Relaxed crystal structures

Ni2Mn3O8 (C2/m), relaxed in PBEsol:
{"group": "C2/m", "cell": {"a": 9.104, "b": 5.614, "c": 4.82, "beta": 94.69}, "sites": [["Ni", "4i", 0.2875, 0, 0.9541], ["Mn", "2a", 0, 0, 0], ["Mn", "4h", 0, 0.2573, 0.5], ["O", "4i", 0.107, 0, 0.344], ["O", "4i", 0.3868, 0, 0.6244], ["O", "8j", 0.1202, 0.2324, 0.845]]}

Ni6MnO8 (Fm-3m), relaxed in PBEsol:
{"group": "Fm-3m", "cell": {"a": 8.197}, "sites": [["Ni", "24d", 0, 0.25, 0.25], ["Mn", "4a", 0, 0, 0], ["O", "8c", 0.25, 0.25, 0.25], ["O", "24e", 0.2317, 0, 0]]}
